Relaxed structures: R-3 CaMgC2O6(10-14) on I4/mmm SrO2(001)

2 cells of CaMgC2O6(10-14) on 6 of SrO2(001), with [1-210] along [110]; the film is strained by +4.1% and −2.0% in the plane and +0.8% along its normal. The learned potential PET-MAD placed the film on the substrate, for up to three pairs of terminations. DFT then relaxed up to 6 Å on each side of the interface, with the rest of the substrate held and the rest of the film rigid, and the same atoms of each slab alone.

The interface (28 C, 14 Ca, 14 Mg, 156 O and 36 Sr atoms), relaxed in r2SCAN+rVV10:
248
Lattice="3.5317 3.5317 0 -10.595 10.595 0 0 0 53.76" pbc="T T F"
O -0.004 3.525 7.424
O -3.535 7.056 7.424
O -0.004 7.056 7.424
O -7.067 10.588 7.424
O -3.535 10.588 7.424
O -7.067 14.12 7.424
Sr -1.77 5.291 8.222
Sr 1.762 5.291 8.222
Sr -5.301 8.822 8.222
Sr -1.77 8.822 8.222
Sr -8.833 12.354 8.222
Sr -5.301 12.354 8.222
O -0.003 3.525 8.932
O -3.535 7.057 8.932
O -0.003 7.057 8.932
O -7.066 10.588 8.932
O -3.535 10.588 8.932
O -7.066 14.12 8.932
O 1.756 1.771 10.775
O -1.775 5.303 10.775
O 1.756 5.303 10.775
O -5.307 8.835 10.775
O -1.775 8.835 10.775
O -5.307 12.366 10.775
Sr -0.005 3.532 11.526
Sr 3.527 3.532 11.526
Sr -3.536 7.064 11.526
Sr -0.005 7.064 11.526
Sr -7.068 10.595 11.526
Sr -3.536 10.595 11.526
O -1.766 1.766 12.267
O 1.766 1.766 12.267
O -5.297 5.297 12.267
O -1.766 5.298 12.267
O -8.829 8.829 12.267
O -5.298 8.829 12.267
O 0 0 14.089
O -3.532 3.532 14.089
O 0 3.532 14.089
O -7.063 7.063 14.089
O -3.532 7.063 14.089
O -7.063 10.595 14.089
Sr -1.766 1.766 14.838
Sr 1.766 1.766 14.838
Sr -5.297 5.297 14.838
Sr -1.766 5.298 14.838
Sr -8.829 8.829 14.838
Sr -5.298 8.829 14.838
O 0 0 15.587
O -3.532 3.532 15.587
O 0 3.532 15.587
O -7.063 7.063 15.587
O -3.532 7.063 15.587
O -7.063 10.595 15.587
O -1.766 1.766 17.409
O 1.766 1.766 17.409
O -5.297 5.297 17.409
O -1.766 5.298 17.409
O -8.829 8.829 17.409
O -5.298 8.829 17.409
Sr 0 0 18.158
Sr -3.532 3.532 18.158
Sr 0 3.532 18.158
Sr -7.063 7.063 18.158
Sr -3.532 7.063 18.158
Sr -7.063 10.595 18.158
O -1.766 1.766 18.907
O 1.766 1.766 18.907
O -5.297 5.297 18.907
O -1.766 5.298 18.907
O -8.829 8.829 18.907
O -5.298 8.829 18.907
O 0 0 20.729
O -3.532 3.532 20.729
O 0 3.532 20.729
O -7.063 7.063 20.729
O -3.532 7.063 20.729
O -7.063 10.595 20.729
Sr -1.756 1.762 21.486
Sr -5.293 5.305 21.46
Sr -1.737 5.303 21.456
Sr -5.31 8.831 21.484
Sr -5.324 12.34 21.505
Sr -8.832 12.356 21.465
O 0.019 3.526 22.212
O -3.508 3.578 22.216
O -3.499 7.055 22.207
O -7.13 10.569 22.215
O -3.531 10.583 22.22
O -7.063 14.119 22.23
O -1.789 1.845 23.95
O -5.246 5.321 23.98
O -5.379 12.22 24.036
O -1.62 5.4 24.14
O -5.3 8.837 24.064
O -8.788 12.385 24.255
Sr -3.504 7.09 24.628
Sr 0.028 3.523 24.695
Sr -7.166 10.49 24.727
Sr -3.44 3.634 24.815
Sr -3.518 10.55 24.852
Sr 3.509 3.546 25.038
O 1.73 5.316 25.437
O -5.273 5.283 25.473
O -5.443 12.181 25.529
O -1.589 5.379 25.637
O -5.304 8.784 25.566
O 1.705 1.794 25.762
O -3.094 4.308 27.487
O -7.931 10.029 27.494
O -3.36 10.009 27.527
O 2.504 4.437 27.613
O -0.173 2.951 27.969
Ca -0.893 5.248 28.034
C -4.111 4.76 28.083
O -1.65 7.548 28.13
O -5.539 8.189 28.144
C -9.007 10.24 28.132
O -6.451 12.911 28.129
C -1.085 2.033 28.196
Ca -5.838 10.608 28.162
Mg 1.948 2.621 28.261
C -6.58 7.456 28.306
Mg -3.568 7.971 28.356
O -4.083 5.906 28.697
O -9.128 11.329 28.833
O -2.058 2.285 29.011
O -7.413 7.73 29.239
O 2.087 3.223 30.211
O -3.248 8.556 30.229
O -1.585 4.991 30.307
O -6.748 10.305 30.379
O -0.526 6.866 30.93
O 0.095 2.671 31.045
Mg -1.975 2.979 30.961
C 1.083 3.496 30.965
Ca -4.584 5.65 31.042
C -4.22 8.811 31.042
Ca -9.884 10.977 31.041
O -5.805 12.219 31.043
C -1.495 6.028 31.069
Mg -7.259 8.354 31.082
C -6.747 11.346 31.133
O -5.179 7.962 31.154
O 1.095 4.57 31.672
O -4.186 9.881 31.74
O -2.424 6.247 31.935
O -7.722 11.527 31.959
O -1.8 3.6 32.97
O -7.098 8.898 32.97
O 3.411 3.553 33.233
O -1.887 8.851 33.233
C -2.748 3.8 33.82
C -8.046 9.097 33.82
O 0.963 1.857 33.918
Ca 0.377 4.182 33.921
O -0.209 6.509 33.92
Mg -2.271 6.83 33.923
O -4.334 7.155 33.918
Ca -4.92 9.48 33.921
O -5.506 11.807 33.92
Mg -7.568 12.128 33.923
C -0.032 1.037 34.017
C -5.329 6.334 34.017
O -2.654 4.811 34.61
O -7.951 10.109 34.61
O -0.973 1.226 34.876
O -6.271 6.523 34.876
O -2.124 7.455 35.856
O -7.421 12.753 35.856
O -0.444 3.876 36.119
O -5.742 9.174 36.119
C 2.226 2.357 36.706
C -3.072 7.655 36.706
O 1.234 1.535 36.806
Mg -0.828 1.856 36.809
Ca -3.478 4.506 36.807
O 0.64 5.712 36.804
O -4.064 6.833 36.806
Mg -6.125 7.154 36.809
Ca -8.775 9.803 36.807
O -4.657 11.01 36.804
C -0.355 4.892 36.903
C -5.653 10.189 36.903
O 2.321 3.369 37.496
O -2.977 8.666 37.496
O -1.297 5.081 37.762
O -6.594 10.378 37.762
O -0.681 2.481 38.742
O -5.979 7.778 38.742
O -0.767 7.731 39.005
O -6.065 13.029 39.005
C -1.629 2.68 39.592
C -6.927 7.978 39.592
Ca 1.496 3.063 39.693
O 0.91 5.39 39.692
Mg -1.151 5.711 39.694
O -3.215 6.035 39.69
Ca -3.801 8.361 39.693
O -4.387 10.688 39.692
Mg -6.449 11.008 39.694
O -8.512 11.333 39.69
C -4.21 5.215 39.789
C -9.508 10.512 39.789
O -1.534 3.692 40.381
O -6.832 8.99 40.381
O -5.152 5.404 40.648
O -10.449 10.701 40.648
O -0.992 6.295 41.651
O -6.289 11.593 41.651
O 0.778 2.673 41.917
O -4.519 7.97 41.917
O 1.758 4.585 42.528
C -1.942 6.511 42.487
O -3.54 9.882 42.528
C -7.239 11.809 42.487
Mg 0.307 0.715 42.591
Ca -2.383 3.357 42.597
C 0.791 3.744 42.621
O -2.905 5.672 42.614
Mg -4.99 6.012 42.591
Ca -7.68 8.654 42.597
C -4.507 9.041 42.621
O -8.203 10.969 42.614
O -1.883 7.559 43.234
O -7.181 12.857 43.234
O -0.205 4 43.397
O -5.502 9.297 43.397
O 0.442 1.298 44.517
O -4.856 6.596 44.517
O -3.012 3.02 44.866
O -8.31 8.318 44.866
Mg -0.024 4.578 45.31
Mg -5.322 9.875 45.31
C -0.467 1.616 45.391
C -5.764 6.913 45.391
Ca -2.716 7.29 45.41
Ca -8.014 12.587 45.41
O -2.08 4.957 45.528
O -7.378 10.255 45.528
C -3.084 4.117 45.575
O 2.063 4.341 45.572
C -8.382 9.414 45.575
O -3.234 9.639 45.572
O -0.306 2.68 46.067
O -5.603 7.977 46.067
O -4.118 4.376 46.242
O -9.415 9.674 46.242

The strained slab of R-3 CaMgC2O6(10-14) alone (28 C, 14 Ca, 14 Mg and 84 O atoms), relaxed in r2SCAN+rVV10:
140
Lattice="3.5317 3.5317 0 -10.595 10.595 0 0 0 32" pbc="T T F"
O -2.817 4.606 6.587
O -8.112 9.903 6.585
O 2.197 4.547 6.744
O -3.099 9.847 6.744
O -0.174 2.887 7.235
C -3.851 4.875 7.25
O -5.469 8.185 7.234
C -9.147 10.17 7.248
O -1.326 7.567 7.295
O -6.625 12.865 7.296
C -1.175 2.079 7.417
Ca -0.687 5.237 7.396
C -6.471 7.378 7.418
Ca -5.984 10.535 7.396
Mg 1.911 2.648 7.497
Mg -3.384 7.948 7.497
O -3.918 5.98 7.951
O -9.217 11.274 7.95
O -2.083 2.393 8.296
O -7.381 7.691 8.296
O 2.103 3.22 9.416
O -3.193 8.52 9.415
O -1.513 4.967 9.57
O -6.809 10.265 9.569
Mg -1.942 2.982 10.219
C 1.108 3.482 10.195
Ca -4.549 5.643 10.216
O -0.494 6.864 10.19
Mg -7.24 8.28 10.219
C -4.188 8.78 10.194
Ca -9.848 10.938 10.216
O -5.792 12.159 10.188
O 0.138 2.642 10.288
C -1.455 6.019 10.317
O -5.159 7.942 10.289
C -6.754 11.316 10.318
O 1.122 4.556 10.895
O -4.176 9.853 10.894
O -2.407 6.232 11.153
O -7.707 11.529 11.153
O -1.778 3.588 12.161
O -7.076 8.885 12.161
O 3.433 3.54 12.424
O -1.865 8.838 12.424
C -2.727 3.787 13.011
C -8.024 9.085 13.011
O 0.985 1.845 13.109
Ca 0.399 4.17 13.113
O -0.187 6.497 13.111
Mg -2.249 6.818 13.114
O -4.312 7.142 13.109
Ca -4.898 9.467 13.113
O -5.484 11.794 13.111
Mg -7.546 12.115 13.114
C -0.01 1.024 13.208
C -5.307 6.322 13.208
O -2.632 4.799 13.801
O -7.929 10.096 13.801
O -0.952 1.213 14.067
O -6.249 6.511 14.067
O -2.102 7.443 15.047
O -7.399 12.74 15.047
O -0.422 3.864 15.31
O -5.72 9.161 15.31
C 2.248 2.345 15.897
C -3.05 7.642 15.897
O 1.256 1.523 15.997
Mg -0.806 1.844 16
Ca -3.456 4.493 15.998
O 0.662 5.7 15.995
O -4.042 6.82 15.997
Mg -6.104 7.141 16
Ca -8.753 9.791 15.998
O -4.636 10.997 15.995
C -0.333 4.879 16.094
C -5.631 10.177 16.094
O 2.342 3.356 16.687
O -2.955 8.654 16.687
O -1.275 5.068 16.953
O -6.572 10.365 16.953
O -0.659 2.468 17.933
O -5.957 7.766 17.933
O -0.745 7.719 18.196
O -6.043 13.016 18.196
C -1.607 2.668 18.783
C -6.905 7.965 18.783
Ca 1.518 3.051 18.884
O 0.933 5.378 18.883
Mg -1.129 5.699 18.886
O -3.193 6.023 18.881
Ca -3.779 8.348 18.884
O -4.365 10.675 18.883
Mg -6.427 10.996 18.886
O -8.49 11.32 18.881
C -4.188 5.202 18.98
C -9.486 10.5 18.98
O -1.512 3.679 19.573
O -6.81 8.977 19.573
O -5.13 5.391 19.839
O -10.427 10.689 19.839
O -0.97 6.283 20.842
O -6.267 11.58 20.842
O 0.8 2.66 21.109
O -4.497 7.957 21.109
O 1.78 4.572 21.719
C -1.92 6.499 21.678
O -3.518 9.87 21.719
C -7.218 11.796 21.678
Mg 0.329 0.702 21.782
Ca -2.361 3.344 21.788
C 0.812 3.731 21.812
O -2.883 5.659 21.806
Mg -4.968 5.999 21.782
Ca -7.658 8.642 21.788
C -4.485 9.029 21.812
O -8.181 10.957 21.806
O -1.861 7.547 22.425
O -7.159 12.844 22.425
O -0.183 3.987 22.589
O -5.48 9.285 22.589
O 0.464 1.286 23.709
O -4.834 6.583 23.709
O -2.99 3.007 24.057
O -8.288 8.305 24.057
Mg -0.002 4.565 24.501
Mg -5.3 9.863 24.501
C -0.445 1.603 24.583
C -5.742 6.901 24.583
Ca -2.694 7.277 24.601
Ca -7.992 12.575 24.601
O -2.058 4.944 24.719
O -7.356 10.242 24.719
C -3.062 4.104 24.766
O 2.085 4.329 24.763
C -8.36 9.402 24.766
O -3.212 9.626 24.763
O -0.284 2.667 25.258
O -5.581 7.964 25.258
O -4.096 4.363 25.433
O -9.393 9.661 25.433
